Relaxed surfaces of SnMgCs2Te4 (I-42m)

Miller indices refer to the conventional cell with roughly a = 9.2 Å, c = 7.5 Å. A slab's termination, or an adsorbate's site, needn't be the most stable one. Unless it was free, the lattice is the bulk crystal's, which may come from another functional.

A (110) slab (4 Cs, 2 Mg, 2 Sn and 8 Te atoms), relaxed in r2SCAN+rVV10:
16
Lattice="7.4252 0 0 -3.7126 6.4553 0 0 0 29.2906" pbc="T T F"
Cs 3.773 3.265 8.416
Te 1.781 6.438 9.298
Mg 7.408 0.018 11.422
Te 1.909 2.098 11.386
Te -1.81 4.349 11.437
Sn -0.004 6.438 11.429
Te 1.798 6.45 13.537
Cs 3.707 3.22 14.638
Cs -0.006 3.22 14.653
Te -1.914 6.45 15.754
Mg 3.696 0.018 17.868
Te 5.622 2.098 17.905
Te 1.903 4.349 17.853
Sn 3.709 6.438 17.861
Te -1.932 6.438 19.993
Cs 0.06 3.265 20.874

A (110) slab (4 Cs, 2 Mg, 2 Sn and 8 Te atoms), relaxed in r2SCAN+rVV10 with the first 4 atoms held:
16
Lattice="7.4252 0 0 -3.7126 6.4553 0 0 0 28.1763" pbc="T T F"
Te 5.513 0 13.531
Cs 0 3.228 14.645
Cs 3.713 3.228 14.645
Te 1.801 0 15.76
Cs 3.69 3.162 8.499
Cs -0.023 3.294 8.499
Te 5.643 0 9.05
Sn 3.717 0 11.396
Mg 7.37 0 11.449
Te 1.811 2.13 11.383
Te -1.902 4.325 11.383
Te 5.589 2.12 17.829
Te 1.876 4.335 17.829
Sn 7.363 0 17.855
Mg 3.692 0 17.957
Te 1.711 0 19.934

A (100) slab (6 Cs, 3 Mg, 3 Sn and 12 Te atoms), relaxed in r2SCAN+rVV10:
24
Lattice="7.4252 0 0 0 9.1292 0 0 0 28.4979" pbc="T T F"
Te 1.798 1.469 8.215
Te 5.627 7.66 8.215
Sn 0 0 9.694
Mg 3.713 0 9.688
Cs 0 4.565 9.701
Cs 3.713 4.565 9.693
Te 5.626 1.526 11.189
Te 1.799 7.603 11.189
Te 1.912 3.077 12.745
Te 5.513 6.052 12.745
Cs 0 0 14.249
Cs 3.713 0 14.249
Mg 0 4.565 14.249
Sn 3.713 4.565 14.249
Te 5.513 3.077 15.752
Te 1.912 6.052 15.752
Te 1.799 1.526 17.309
Te 5.626 7.603 17.309
Sn 0 0 18.803
Mg 3.713 0 18.81
Cs 0 4.565 18.797
Cs 3.713 4.565 18.804
Te 5.627 1.469 20.283
Te 1.798 7.66 20.283

A (301) slab (8 Cs, 4 Mg, 4 Sn and 16 Te atoms), relaxed in r2SCAN+rVV10 with the first 12 atoms held:
32
Lattice="9.1292 0 0 -4.5646 12.0369 0 0 0 27.5928" pbc="T T F"
Te 3.07 7.529 12.321
Te 1.494 11.561 12.372
Cs 0 1.758 13.071
Sn 4.565 1.758 13.071
Te 6.059 3.991 13.771
Te -1.494 8.023 13.822
Mg 0 10.359 14.479
Cs 4.565 10.359 14.479
Te 3.07 0.658 15.137
Te 1.494 4.691 15.187
Sn 0 6.924 15.887
Cs 4.565 6.924 15.887
Cs 4.978 2.971 7.85
Te 3.162 9.644 8.164
Te -0.894 2.498 9.345
Mg 4.038 11.941 9.441
Te 6.061 6.303 9.569
Cs -0.028 8.929 10.053
Sn 4.597 8.552 10.239
Te 3.007 2.809 11.072
Te -3.082 10.78 11.051
Cs 0.007 5.257 11.582
Mg 4.541 5.167 11.677
Te 1.553 9.127 16.524
Te 7.805 1.245 16.688
Cs 4.759 3.389 17.234
Mg 0.066 3.691 17.387
Sn 1.057 0.395 17.719
Te -2.881 9.884 18.024
Te -1.432 5.95 18.056
Cs 0.37 11.493 19.057
Te 1.8 2.42 19.342
